Relaxed structures: P63cm GdInO3(11-20) on I-42d CuGaS2(101)

1 cell of GdInO3(11-20) on 4 of CuGaS2(101), with [1-100] along [010]; the film is strained by −3.1% and −4.6% in the plane and +4.1% along its normal. The learned potential PET-MAD placed the film on the substrate, for up to three pairs of terminations. DFT then relaxed up to 6 Å on each side of the interface, with the rest of the substrate held and the rest of the film rigid, and the same atoms of each slab alone.

The interface (40 Cu, 40 Ga, 36 Gd, 36 In, 108 O and 80 S atoms), relaxed in r2SCAN+rVV10:
340
Lattice="-10.611 0 0 0 -11.7306 0 0 0 56" pbc="T T F"
S -6.952 -10.168 6.61
S -1.647 -10.168 6.61
S -9.605 -4.302 6.61
S -4.299 -4.302 6.61
Cu -5.378 -11.464 7.165
Cu -0.073 -11.464 7.165
Cu -8.031 -5.598 7.165
Cu -2.726 -5.598 7.165
Cu -5.611 -8.877 7.817
Cu -0.305 -8.877 7.817
Cu -8.263 -3.011 7.817
Cu -2.958 -3.011 7.817
S -6.537 -6.78 8.117
S -1.231 -6.78 8.117
S -9.19 -0.915 8.117
S -3.884 -0.915 8.117
Ga -7.873 -10.775 8.568
Ga -2.568 -10.775 8.568
Ga -10.526 -4.91 8.568
Ga -5.22 -4.91 8.568
S -9.251 -9.046 9.273
S -3.945 -9.046 9.273
S -6.598 -3.18 9.273
S -1.292 -3.18 9.273
Ga -7.966 -7.245 9.863
Ga -2.66 -7.245 9.863
Ga -5.313 -1.379 9.863
Ga -0.008 -1.379 9.863
S -6.64 -11.351 10.447
S -1.335 -11.351 10.447
S -9.293 -5.485 10.447
S -3.987 -5.485 10.447
Cu -5.305 -9.592 11.024
Cu 0.001 -9.592 11.024
Cu -7.958 -3.727 11.024
Cu -2.652 -3.727 11.024
S -6.629 -7.832 11.624
S -1.324 -7.832 11.624
S -9.282 -1.967 11.624
S -3.977 -1.967 11.624
Cu -5.306 -6.066 12.215
Cu 0 -6.066 12.215
Cu -7.958 -0.2 12.215
Cu -2.653 -0.2 12.215
S -9.285 -10.166 12.805
S -3.979 -10.166 12.805
S -6.632 -4.301 12.805
S -1.326 -4.301 12.805
Ga -7.958 -8.399 13.398
Ga -2.653 -8.399 13.398
Ga -5.306 -2.533 13.398
Ga 0 -2.533 13.398
S -9.287 -6.632 13.99
S -3.982 -6.632 13.99
S -6.634 -0.767 13.99
S -1.329 -0.767 13.99
Ga -5.306 -10.731 14.581
Ga 0 -10.731 14.581
Ga -7.958 -4.866 14.581
Ga -2.653 -4.866 14.581
S -6.632 -8.964 15.175
S -1.326 -8.964 15.175
S -9.285 -3.099 15.175
S -3.979 -3.099 15.175
Cu -5.306 -7.199 15.764
Cu 0 -7.199 15.764
Cu -7.958 -1.333 15.764
Cu -2.653 -1.333 15.764
S -9.282 -11.298 16.356
S -3.977 -11.298 16.356
S -6.629 -5.433 16.356
S -1.324 -5.433 16.356
Cu -7.958 -9.531 16.947
Cu -2.653 -9.531 16.947
Cu -5.306 -3.666 16.947
Cu 0 -3.666 16.947
S -9.285 -7.766 17.536
S -3.979 -7.766 17.536
S -6.632 -1.901 17.536
S -1.326 -1.901 17.536
Ga -7.958 -5.999 18.13
Ga -2.653 -5.999 18.13
Ga -5.306 -0.134 18.13
Ga 0 -0.134 18.13
S -6.634 -10.098 18.722
S -1.329 -10.098 18.722
S -9.287 -4.233 18.722
S -3.982 -4.233 18.722
Ga -5.306 -8.332 19.313
Ga 0 -8.332 19.313
Ga -7.958 -2.466 19.313
Ga -2.653 -2.466 19.313
S -6.632 -6.564 19.907
S -1.326 -6.564 19.907
S -9.285 -0.699 19.907
S -3.979 -0.699 19.907
Cu -7.958 -10.665 20.496
Cu -2.653 -10.665 20.496
Cu -5.306 -4.799 20.496
Cu 0 -4.799 20.496
S -9.282 -8.898 21.087
S -3.977 -8.898 21.087
S -6.629 -3.033 21.087
S -1.324 -3.033 21.087
Cu -7.958 -7.132 21.679
Cu -2.653 -7.132 21.679
Cu -5.306 -1.267 21.679
Cu 0 -1.267 21.679
S -6.632 -11.232 22.268
S -1.326 -11.232 22.268
S -9.285 -5.367 22.268
S -3.979 -5.367 22.268
Ga -5.306 -9.465 22.862
Ga 0 -9.465 22.862
Ga -7.958 -3.599 22.862
Ga -2.653 -3.599 22.862
S -6.634 -7.698 23.453
S -1.329 -7.698 23.453
S -9.287 -1.833 23.453
S -3.982 -1.833 23.453
Ga -5.386 -5.87 23.95
Ga -0.043 -5.89 23.958
Ga -7.902 -0.106 24.111
Ga -2.609 -0.094 24.105
S -1.296 -4.117 24.628
S -9.296 -10.103 24.653
S -4.028 -10.108 24.676
S -6.659 -4.123 24.667
Cu -2.724 -8.318 25.149
Cu -7.988 -8.329 25.176
Cu -5.303 -2.362 25.261
Cu -10.512 -2.398 25.355
S -4.02 -6.493 25.604
S -9.206 -6.44 25.606
S -1.323 -0.669 25.935
S -6.647 -0.655 25.975
Cu -2.785 -4.697 26.237
Cu -8.005 -4.68 26.465
Cu -10.422 -10.759 26.585
Cu -5.157 -10.688 26.634
S -1.235 -8.949 26.779
S -6.669 -8.95 26.952
S -3.968 -2.945 27.026
Ga -0.15 -7.001 27.082
Ga -5.449 -7.08 27.258
S -9.33 -3.006 27.255
Ga -2.684 -1.141 27.77
Ga -7.881 -1.285 27.879
S -1.484 -5.426 27.975
S -6.655 -5.427 28.186
S -9.206 -11.187 28.504
S -3.801 -11.005 28.501
S -3.752 -7.432 28.646
Ga -2.348 -9.219 28.743
Ga -8.009 -9.28 28.763
Ga -5.217 -3.693 28.787
Ga -0.344 -3.661 28.824
S -9.483 -7.479 28.864
S -6.41 -1.899 29.485
S -1.495 -1.886 29.532
O -1.398 -8.741 30.301
O -4.418 -4.394 30.347
O -7.547 -8.73 30.494
In -0.811 -6.592 30.492
In -7.901 -6.474 30.6
O -0.415 -4.471 30.556
In -4.342 -6.558 30.816
O -8.062 -4.483 30.902
O -4.333 -8.479 31.474
O -2.452 -6.102 31.782
Gd -2.553 -3.721 31.809
Gd -9.647 -9.269 31.91
O -9.739 -6.97 31.854
O -6.16 -6.229 31.873
Gd -6.175 -3.798 31.937
O -9.62 -1.037 31.882
O -2.602 -0.307 31.925
Gd -2.633 -9.756 32.044
Gd -6.066 -9.703 32.033
Gd -9.59 -3.309 31.962
O -6.098 -0.23 31.961
O -4.319 -2.771 32.747
O -8.095 -10.302 32.917
O -0.607 -10.333 32.886
In -7.871 -0.652 32.904
In -4.353 -0.729 32.934
In -0.802 -0.692 32.853
O -0.987 -2.756 33.032
O -7.681 -2.697 33.142
O -4.336 -10.427 33.355
O -9.648 -4.514 33.833
O -6.287 -8.569 33.981
O -2.378 -8.547 33.951
In -6.122 -6.566 34.023
In -9.669 -6.543 33.997
In -2.556 -6.542 33.965
O -2.723 -4.527 34.004
O -5.97 -4.547 34.078
O -9.657 -8.553 34.16
O -0.801 -0.413 35.035
Gd -0.794 -9.699 35.142
Gd -0.822 -3.798 35.14
Gd -4.337 -3.407 35.132
O -4.343 -1.085 35.087
O -7.887 -0.383 35.069
Gd -7.891 -9.685 35.155
Gd -4.339 -9.219 35.189
O -4.325 -6.848 35.179
O -7.899 -6.264 35.192
O -0.814 -6.239 35.19
Gd -7.877 -3.806 35.174
O -9.658 -2.721 36.073
O -5.968 -10.397 36.16
O -2.717 -10.397 36.161
In -9.649 -0.703 36.228
In -6.113 -0.697 36.227
In -2.573 -0.698 36.227
O -6.259 -2.715 36.343
O -2.426 -2.715 36.343
O -9.648 -10.403 36.434
O -4.343 -4.538 37.121
O -7.732 -8.58 37.212
O -0.952 -8.581 37.212
In -7.879 -6.563 37.327
In -4.343 -6.568 37.326
In -0.807 -6.562 37.327
O -8.021 -4.532 37.395
O -0.664 -4.531 37.394
O -4.343 -8.582 37.506
Gd -6.112 -9.682 38.414
Gd -2.573 -9.682 38.415
Gd -9.648 -9.261 38.42
Gd -6.112 -3.817 38.432
Gd -2.573 -3.817 38.432
Gd -9.648 -3.396 38.427
O -9.648 -1.046 38.352
O -6.109 -0.388 38.352
O -2.576 -0.388 38.353
O -9.648 -6.911 38.493
O -6.109 -6.254 38.493
O -2.576 -6.254 38.493
O -4.343 -2.717 39.34
O -8.022 -10.397 39.453
O -0.663 -10.397 39.452
In -7.879 -0.698 39.519
In -4.343 -0.703 39.519
In -0.807 -0.697 39.519
O -7.732 -2.715 39.634
O -0.953 -2.715 39.635
O -4.343 -10.403 39.725
O -9.648 -4.538 40.413
O -6.258 -8.581 40.504
O -2.427 -8.58 40.503
In -9.649 -6.568 40.618
In -6.112 -6.562 40.618
In -2.574 -6.563 40.618
O -5.97 -4.531 40.685
O -2.715 -4.532 40.686
O -9.648 -8.582 40.798
O -4.343 -1.046 41.644
O -7.882 -0.388 41.645
O -0.804 -0.388 41.644
Gd -7.879 -9.682 41.706
Gd -0.806 -9.682 41.706
Gd -4.343 -9.261 41.712
Gd -7.879 -3.817 41.724
Gd -0.806 -3.817 41.724
Gd -4.343 -3.396 41.719
O -4.343 -6.911 41.785
O -7.882 -6.254 41.785
O -0.803 -6.254 41.785
O -9.648 -2.717 42.632
O -5.968 -10.397 42.744
O -2.717 -10.397 42.745
In -9.649 -0.703 42.811
In -6.113 -0.697 42.811
In -2.573 -0.698 42.811
O -6.259 -2.715 42.927
O -2.426 -2.715 42.926
O -9.648 -10.403 43.017
O -4.343 -4.538 43.704
O -7.732 -8.58 43.795
O -0.952 -8.581 43.796
In -7.879 -6.563 43.91
In -4.343 -6.568 43.91
In -0.807 -6.562 43.91
O -8.021 -4.532 43.978
O -0.664 -4.531 43.977
O -4.343 -8.582 44.089
O -9.648 -1.091 44.899
O -6.113 -0.343 44.896
O -2.569 -0.343 44.896
Gd -6.121 -9.628 44.976
Gd -2.562 -9.628 44.977
Gd -9.647 -9.215 44.98
Gd -6.103 -3.873 44.992
Gd -2.581 -3.873 44.992
Gd -9.648 -3.437 44.983
O -9.648 -6.894 45.097
O -6.111 -6.29 45.087
O -2.574 -6.29 45.087
O -4.341 -2.689 45.864
O -8.052 -10.408 45.982
O -0.63 -10.408 45.981
In -7.873 -0.722 45.984
In -4.342 -0.661 45.975
In -0.811 -0.722 45.984
O -4.342 -10.358 46.246
O -7.694 -2.739 46.157
O -0.989 -2.739 46.157
O -9.647 -4.454 46.949
O -6.315 -8.633 47.076
O -2.366 -8.633 47.077
O -5.905 -4.505 47.21
O -2.778 -4.506 47.211
In -6.11 -6.576 47.29
In -2.573 -6.577 47.291
In -9.647 -6.527 47.295
O -9.645 -8.595 47.37
Gd -7.906 -9.782 48.139
Gd -0.772 -9.78 48.139
Gd -4.341 -3.276 48.101
O -4.34 -0.957 48.062
O -7.878 -0.426 48.068
O -0.799 -0.425 48.067
Gd -4.34 -9.3 48.193
Gd -7.844 -3.813 48.167
Gd -0.837 -3.813 48.167
O -4.342 -7.057 48.292
O -7.872 -6.103 48.308
O -0.809 -6.103 48.309
O -9.646 -2.77 49.216
In -9.644 -0.784 49.215
In -6.111 -0.668 49.219
In -2.568 -0.667 49.216
O -6.012 -10.401 49.326
O -2.666 -10.4 49.326
O -6.218 -2.661 49.356
O -2.462 -2.659 49.353
O -9.645 -10.518 49.479

The strained slab of P63cm GdInO3(11-20) alone (36 Gd, 36 In and 108 O atoms), relaxed in r2SCAN+rVV10:
180
Lattice="-10.611 0 0 0 -11.7306 0 0 0 32" pbc="T T F"
O -4.339 -4.648 6.508
O -7.767 -8.515 6.631
O -0.911 -8.515 6.631
O -7.97 -4.534 6.659
O -0.708 -4.534 6.659
O -4.339 -8.623 6.766
In -4.339 -6.639 6.783
In -7.872 -6.526 6.781
In -0.806 -6.526 6.781
O -9.645 -1.167 7.721
O -6.111 -0.258 7.709
O -2.567 -0.258 7.709
Gd -6.137 -9.676 7.817
Gd -2.541 -9.675 7.817
Gd -9.645 -3.43 7.798
Gd -9.645 -9.139 7.897
O -9.644 -6.785 7.948
O -6.104 -6.308 7.939
O -2.573 -6.308 7.939
Gd -6.08 -3.899 7.857
Gd -2.598 -3.899 7.857
O -4.339 -2.716 8.678
In -7.877 -0.71 8.741
In -4.339 -0.661 8.742
In -0.801 -0.71 8.741
O -8.079 -10.381 8.823
O -0.599 -10.381 8.824
O -7.677 -2.757 8.96
O -1.001 -2.757 8.959
O -4.339 -10.324 9.076
O -9.645 -4.488 9.775
O -6.289 -8.598 9.852
O -2.39 -8.598 9.852
In -6.115 -6.586 10.04
In -2.564 -6.586 10.04
O -5.939 -4.549 10.027
O -2.74 -4.549 10.027
O -9.645 -8.54 10.142
In -9.645 -6.517 10.053
Gd -7.88 -9.735 11.049
Gd -0.798 -9.735 11.049
O -4.34 -1.001 10.956
O -7.878 -0.445 10.963
O -0.802 -0.445 10.963
Gd -4.339 -9.291 11.058
O -4.339 -6.93 11.147
Gd -7.869 -3.757 11.072
Gd -0.81 -3.757 11.071
Gd -4.34 -3.347 11.062
O -7.872 -6.221 11.153
O -0.807 -6.221 11.153
O -9.645 -2.719 12.021
O -5.965 -10.396 12.09
O -2.713 -10.396 12.091
In -9.646 -0.702 12.157
In -6.109 -0.696 12.157
In -2.57 -0.697 12.157
O -6.255 -2.714 12.273
O -2.423 -2.714 12.272
O -9.645 -10.403 12.363
O -7.729 -8.579 13.141
O -0.949 -8.58 13.142
O -4.339 -4.537 13.05
In -7.876 -6.562 13.256
In -4.34 -6.567 13.256
In -0.804 -6.561 13.256
O -8.018 -4.531 13.324
O -0.661 -4.53 13.323
O -4.339 -8.581 13.435
Gd -6.109 -9.681 14.344
Gd -2.57 -9.681 14.344
Gd -9.645 -9.26 14.349
O -9.645 -1.045 14.281
O -6.106 -0.387 14.282
O -2.573 -0.388 14.282
O -9.645 -6.91 14.423
O -6.106 -6.253 14.423
O -2.573 -6.253 14.423
Gd -6.108 -3.817 14.362
Gd -2.57 -3.816 14.362
Gd -9.645 -3.395 14.356
O -4.34 -2.716 15.27
O -8.019 -10.396 15.383
O -0.66 -10.396 15.382
In -7.876 -0.697 15.449
In -4.34 -0.702 15.449
In -0.804 -0.696 15.449
O -7.729 -2.714 15.564
O -0.95 -2.714 15.565
O -4.339 -10.403 15.655
O -9.645 -4.537 16.342
O -6.254 -8.58 16.433
O -2.424 -8.579 16.433
In -9.645 -6.567 16.547
In -6.109 -6.561 16.548
In -2.57 -6.562 16.548
O -5.967 -4.53 16.615
O -2.712 -4.531 16.616
O -9.645 -8.581 16.727
Gd -7.875 -9.681 17.636
Gd -0.803 -9.681 17.636
Gd -4.339 -9.26 17.641
Gd -4.339 -3.395 17.648
O -4.34 -1.045 17.573
O -7.879 -0.388 17.574
O -0.8 -0.387 17.574
O -4.34 -6.91 17.715
O -7.879 -6.253 17.714
O -0.8 -6.253 17.715
Gd -7.876 -3.816 17.654
Gd -0.803 -3.817 17.654
O -9.645 -2.716 18.562
O -5.965 -10.396 18.673
O -2.713 -10.396 18.674
In -9.646 -0.702 18.741
In -6.109 -0.696 18.74
In -2.57 -0.697 18.74
O -9.645 -10.403 18.947
O -6.255 -2.714 18.856
O -2.423 -2.714 18.856
O -4.339 -4.537 19.634
O -7.729 -8.579 19.725
O -0.949 -8.58 19.725
In -7.876 -6.562 19.84
In -4.34 -6.567 19.839
In -0.804 -6.561 19.84
O -8.018 -4.531 19.908
O -0.661 -4.53 19.907
O -4.339 -8.581 20.019
O -9.645 -1.09 20.829
O -6.11 -0.342 20.826
O -2.566 -0.342 20.826
Gd -6.118 -9.627 20.906
Gd -2.559 -9.627 20.906
Gd -9.644 -9.214 20.909
Gd -6.1 -3.872 20.922
Gd -2.577 -3.872 20.922
Gd -9.644 -3.437 20.912
O -9.645 -6.894 21.026
O -6.107 -6.29 21.017
O -2.571 -6.29 21.017
O -4.338 -2.688 21.794
O -8.049 -10.408 21.911
O -0.627 -10.407 21.91
In -7.87 -0.721 21.913
In -4.339 -0.66 21.905
In -0.807 -0.721 21.914
O -7.69 -2.738 22.086
O -0.986 -2.738 22.087
O -4.338 -10.357 22.175
O -9.644 -4.453 22.879
O -6.312 -8.633 23.006
O -2.363 -8.632 23.006
O -5.901 -4.504 23.14
O -2.775 -4.505 23.14
In -6.107 -6.575 23.22
In -2.57 -6.576 23.221
In -9.644 -6.526 23.224
O -9.642 -8.594 23.299
Gd -4.338 -3.276 24.03
O -4.337 -0.956 23.992
O -7.875 -0.425 23.997
O -0.796 -0.424 23.997
Gd -7.902 -9.781 24.068
Gd -0.769 -9.78 24.068
Gd -4.337 -9.299 24.123
Gd -7.841 -3.812 24.096
Gd -0.834 -3.812 24.096
O -4.338 -7.056 24.222
O -7.868 -6.103 24.238
O -0.806 -6.103 24.238
O -9.643 -2.769 25.146
In -9.641 -0.783 25.145
In -6.108 -0.667 25.148
In -2.565 -0.667 25.145
O -6.009 -10.4 25.255
O -2.663 -10.399 25.256
O -6.215 -2.66 25.286
O -2.459 -2.658 25.283
O -9.642 -10.517 25.408

The interface (40 Cu, 40 Ga, 36 Gd, 36 In, 108 O and 80 S atoms), relaxed in r2SCAN+rVV10:
340
Lattice="-10.611 0 0 0 -11.7306 0 0 0 57.6" pbc="T T F"
S -6.631 -6.7 7.188
S -1.326 -6.7 7.188
S -9.284 -0.834 7.188
S -3.979 -0.834 7.188
S -9.345 -8.995 8.175
S -4.04 -8.995 8.175
S -6.692 -3.13 8.175
S -1.387 -3.13 8.175
Ga -8.339 -10.96 8.313
Ga -3.034 -10.96 8.313
Ga -5.686 -5.095 8.313
Ga -0.381 -5.095 8.313
Ga -7.966 -7.337 8.867
Ga -2.661 -7.337 8.867
Ga -5.313 -1.472 8.867
Ga -0.008 -1.472 8.867
S -6.557 -11.36 9.596
S -1.252 -11.36 9.596
S -9.21 -5.494 9.596
S -3.904 -5.494 9.596
Cu -10.512 -9.556 10.056
Cu -5.207 -9.556 10.056
Cu -7.859 -3.69 10.056
Cu -2.554 -3.69 10.056
S -6.644 -7.858 10.698
S -1.339 -7.858 10.698
S -9.297 -1.992 10.698
S -3.992 -1.992 10.698
Cu -5.339 -6.085 11.279
Cu -0.033 -6.085 11.279
Cu -7.991 -0.22 11.279
Cu -2.686 -0.22 11.279
S -9.284 -10.161 11.891
S -3.979 -10.161 11.891
S -6.631 -4.296 11.891
S -1.326 -4.296 11.891
Ga -7.958 -8.399 12.48
Ga -2.653 -8.399 12.48
Ga -5.306 -2.533 12.48
Ga 0 -2.533 12.48
S -9.287 -6.632 13.071
S -3.982 -6.632 13.071
S -6.634 -0.767 13.071
S -1.329 -0.767 13.071
Ga -5.306 -10.731 13.663
Ga 0 -10.731 13.663
Ga -7.958 -4.866 13.663
Ga -2.653 -4.866 13.663
S -6.632 -8.964 14.257
S -1.326 -8.964 14.257
S -9.285 -3.099 14.257
S -3.979 -3.099 14.257
Cu -5.306 -7.199 14.846
Cu 0 -7.199 14.846
Cu -7.958 -1.333 14.846
Cu -2.653 -1.333 14.846
S -9.282 -11.298 15.437
S -3.977 -11.298 15.437
S -6.629 -5.433 15.437
S -1.324 -5.433 15.437
Cu -7.958 -9.531 16.029
Cu -2.653 -9.531 16.029
Cu -5.306 -3.666 16.029
Cu 0 -3.666 16.029
S -9.285 -7.766 16.618
S -3.979 -7.766 16.618
S -6.632 -1.901 16.618
S -1.326 -1.901 16.618
Ga -7.958 -5.999 17.212
Ga -2.653 -5.999 17.212
Ga -5.306 -0.134 17.212
Ga 0 -0.134 17.212
S -6.634 -10.098 17.803
S -1.329 -10.098 17.803
S -9.287 -4.233 17.803
S -3.982 -4.233 17.803
Ga -5.306 -8.332 18.395
Ga 0 -8.332 18.395
Ga -7.958 -2.466 18.395
Ga -2.653 -2.466 18.395
S -6.632 -6.564 18.988
S -1.326 -6.564 18.988
S -9.285 -0.699 18.988
S -3.979 -0.699 18.988
Cu -7.958 -10.665 19.578
Cu -2.653 -10.665 19.578
Cu -5.306 -4.799 19.578
Cu 0 -4.799 19.578
S -9.282 -8.898 20.169
S -3.977 -8.898 20.169
S -6.629 -3.033 20.169
S -1.324 -3.033 20.169
Cu -7.958 -7.132 20.761
Cu -2.653 -7.132 20.761
Cu -5.306 -1.267 20.761
Cu 0 -1.267 20.761
S -6.632 -11.232 21.35
S -1.326 -11.232 21.35
S -9.285 -5.367 21.35
S -3.979 -5.367 21.35
Ga -5.306 -9.465 21.944
Ga 0 -9.465 21.944
Ga -7.958 -3.599 21.944
Ga -2.653 -3.599 21.944
S -6.634 -7.698 22.535
S -1.329 -7.698 22.535
S -9.287 -1.833 22.535
S -3.982 -1.833 22.535
Ga -5.306 -5.932 23.127
Ga 0 -5.932 23.127
Ga -7.958 -0.067 23.127
Ga -2.653 -0.067 23.127
S -9.285 -10.03 23.72
S -3.979 -10.03 23.72
S -6.632 -4.165 23.72
S -1.326 -4.165 23.72
Cu -7.958 -8.265 24.309
Cu -2.653 -8.265 24.309
Cu -5.306 -2.4 24.309
Cu 0 -2.4 24.309
S -9.274 -6.493 24.904
S -3.963 -6.485 24.903
S -1.34 -0.651 24.889
S -6.598 -0.637 24.88
Cu -0.034 -10.617 25.45
Cu -5.269 -10.623 25.521
Cu -7.906 -4.748 25.545
Cu -2.658 -4.699 25.519
S -6.566 -8.813 26.039
S -1.323 -8.837 26.045
S -9.297 -3.011 26.062
S -4.038 -2.968 26.122
Ga -7.906 -1.311 26.63
Ga -0.021 -7.064 26.658
Ga -5.288 -7.031 26.689
Ga -2.651 -1.265 26.66
S -9.18 -11.19 27.081
S -3.944 -11.179 27.303
S -1.333 -5.312 27.282
S -6.549 -5.249 27.327
Ga -7.957 -9.377 27.732
Ga -2.624 -9.371 27.834
Ga -10.504 -3.62 27.947
Ga -5.193 -3.5 28.077
S -9.227 -7.593 28.395
S -1.308 -1.859 28.396
S -3.949 -7.6 28.505
S -6.738 -1.81 28.525
Cu -0.139 -0.013 28.456
Cu -5.625 -11.601 28.645
Cu -8.252 -5.572 28.685
Cu -2.967 -5.536 28.782
S -1.21 -10.093 29.448
S -6.967 -10.122 29.64
S -9.482 -4.152 29.841
Cu -5.248 -8.569 29.915
S -4.057 -3.988 29.937
Cu -10.157 -8.824 30.033
Cu -8.454 -2.18 29.955
Cu -2.66 -2.324 30.183
O -1.994 -1.117 31.546
In -8.963 -10.805 31.645
O -8.889 -1.138 31.566
O -9.196 -8.713 31.707
In -1.95 -10.72 31.774
O -5.306 -8.792 31.842
O -5.607 -1.129 31.791
In -5.514 -10.855 31.872
O -1.965 -8.706 32.142
O -7.257 -4.485 32.837
O -0.12 -11.115 32.872
O -3.715 -5.314 32.904
O -0.201 -5.307 32.878
Gd -7.236 -2.229 32.915
Gd -0.202 -1.771 32.899
O -3.693 -11.096 32.967
O -7.317 -10.525 32.998
Gd -7.281 -8.166 33.032
Gd -3.709 -7.608 33.013
Gd -0.205 -7.602 33.008
Gd -3.729 -1.783 32.964
O -1.935 -2.859 33.817
In -9.027 -4.89 33.859
In -5.505 -4.911 33.882
In -1.953 -4.901 33.925
O -8.828 -6.952 33.965
O -5.717 -6.966 33.965
O -9.211 -2.832 34.039
O -5.327 -2.868 34.107
O -1.947 -6.943 34.315
O -7.265 -1.109 34.863
In -0.173 -10.767 35.025
O -3.899 -8.753 34.986
O -0.004 -8.758 34.966
In -7.28 -10.818 35.129
In -3.719 -10.764 35.092
O -3.579 -1.062 35.124
O -0.346 -1.058 35.064
O -7.271 -8.8 35.244
O -5.498 -5.17 36.089
O -9.031 -5.149 36.073
O -1.957 -4.551 36.105
O -9.057 -11.108 36.242
O -5.492 -11.094 36.242
O -1.934 -10.452 36.226
Gd -1.954 -8.086 36.205
Gd -9.029 -7.604 36.173
Gd -5.499 -7.613 36.174
Gd -1.954 -2.218 36.169
Gd -9.046 -1.83 36.169
Gd -5.492 -1.826 36.19
O -7.273 -2.876 37.123
O -3.583 -6.932 37.196
O -0.332 -6.932 37.197
In -7.264 -4.896 37.263
In -3.727 -4.901 37.263
In -0.188 -4.901 37.263
O -3.873 -2.883 37.379
O -0.041 -2.884 37.378
O -7.263 -6.926 37.469
O -9.178 -8.748 38.248
O -5.347 -8.749 38.247
O -1.957 -1.06 38.157
In -9.033 -10.767 38.362
In -5.494 -10.766 38.362
In -1.958 -10.761 38.362
O -8.89 -1.068 38.429
O -5.636 -1.067 38.43
O -1.957 -8.747 38.542
O -3.724 -5.21 39.388
O -0.191 -5.21 39.388
O -7.263 -4.553 39.388
O -3.724 -11.075 39.529
O -0.191 -11.075 39.529
O -7.263 -10.418 39.529
Gd -7.263 -8.068 39.456
Gd -3.727 -7.647 39.45
Gd -0.188 -7.647 39.45
Gd -7.263 -2.203 39.462
Gd -3.726 -1.781 39.468
Gd -0.188 -1.781 39.468
O -1.958 -2.882 40.376
O -8.889 -6.932 40.488
O -5.637 -6.932 40.489
In -9.033 -4.901 40.555
In -5.494 -4.901 40.555
In -1.958 -4.896 40.555
O -9.179 -2.883 40.671
O -5.347 -2.884 40.67
O -1.957 -6.926 40.761
O -7.263 -1.06 41.448
O -3.873 -8.748 41.54
O -0.042 -8.749 41.539
In -7.263 -10.761 41.654
In -3.727 -10.767 41.654
In -0.188 -10.766 41.654
O -3.585 -1.068 41.721
O -0.33 -1.067 41.722
O -7.263 -8.747 41.833
Gd -1.957 -8.068 42.747
Gd -9.032 -7.647 42.742
Gd -5.493 -7.647 42.742
O -9.03 -5.21 42.68
O -5.497 -5.21 42.68
O -1.958 -4.553 42.679
O -9.029 -11.075 42.821
O -5.497 -11.075 42.821
O -1.958 -10.418 42.821
Gd -1.957 -2.203 42.754
Gd -9.032 -1.781 42.76
Gd -5.494 -1.781 42.76
O -7.263 -2.882 43.668
O -3.583 -6.932 43.779
O -0.332 -6.932 43.781
In -7.264 -4.896 43.847
In -3.727 -4.901 43.847
In -0.188 -4.901 43.847
O -3.873 -2.883 43.962
O -0.041 -2.884 43.962
O -7.263 -6.926 44.053
O -1.957 -1.06 44.74
O -9.178 -8.748 44.831
O -5.347 -8.749 44.831
In -9.033 -10.767 44.946
In -5.494 -10.766 44.946
In -1.958 -10.761 44.945
O -8.89 -1.068 45.013
O -5.636 -1.067 45.014
O -1.957 -8.747 45.125
O -3.728 -5.256 45.932
O -0.184 -5.255 45.932
O -7.263 -4.508 45.935
Gd -7.262 -8.114 46.016
Gd -3.736 -7.701 46.012
Gd -0.177 -7.701 46.012
Gd -7.262 -2.161 46.019
Gd -3.718 -1.725 46.028
Gd -0.195 -1.726 46.028
O -3.725 -11.039 46.123
O -0.189 -11.039 46.123
O -7.263 -10.435 46.132
O -1.955 -2.91 46.9
O -8.856 -6.921 47.017
O -5.667 -6.921 47.017
In -9.037 -4.876 47.02
In -5.488 -4.876 47.019
In -1.957 -4.937 47.011
O -9.215 -2.859 47.193
O -5.308 -2.859 47.192
O -1.956 -6.971 47.282
O -7.262 -1.144 47.985
O -10.592 -8.696 48.112
O -3.93 -8.695 48.112
O -3.519 -1.093 48.246
O -0.393 -1.093 48.246
In -7.262 -10.802 48.331
In -3.725 -10.753 48.326
In -0.188 -10.752 48.327
O -7.26 -8.734 48.405
O -9.025 -5.174 49.103
O -5.493 -5.173 49.103
O -1.955 -4.641 49.098
Gd -1.956 -2.322 49.137
Gd -1.955 -8.029 49.229
Gd -8.998 -7.548 49.174
Gd -5.521 -7.547 49.174
Gd -9.063 -1.785 49.202
Gd -5.459 -1.785 49.202
O -9.035 -11.225 49.344
O -5.486 -11.226 49.344
O -1.956 -10.272 49.328
In -3.726 -4.93 50.254
In -0.183 -4.931 50.252
In -7.259 -4.815 50.251
O -7.261 -2.828 50.252
O -3.627 -6.928 50.362
O -0.281 -6.929 50.362
O -3.833 -2.938 50.392
O -0.077 -2.939 50.389
O -7.26 -6.811 50.515
